Relaxed crystal structures

BiSbSi2Te6 (R3), relaxed in r2SCAN+rVV10:
{"group": "R3", "cell": {"a": 7.251, "c": 21.743}, "sites": [["Sb", "3a", 0, 0, 0.1666], ["Bi", "3a", 0, 0, 0.8333], ["Si", "3a", 0, 0, 0.4466], ["Si", "3a", 0, 0, 0.5528], ["Te", "9b", -0.0065, 0.3257, 0.5906], ["Te", "9b", -0.0076, 0.6667, 0.4092]]}

GeSb4Te7 (P-3m1), relaxed in r2SCAN+rVV10:
{"group": "P-3m1", "cell": {"a": 4.27, "c": 24.055}, "sites": [["Ge", "1a", 0, 0, 0], ["Sb", "2d", "1/3", "2/3", 0.1528], ["Sb", "2d", "1/3", "2/3", 0.4176], ["Te", "1b", 0, 0, 0.5], ["Te", "2c", 0, 0, 0.2234], ["Te", "2d", "1/3", "2/3", 0.6533], ["Te", "2d", "1/3", "2/3", 0.9304]]}
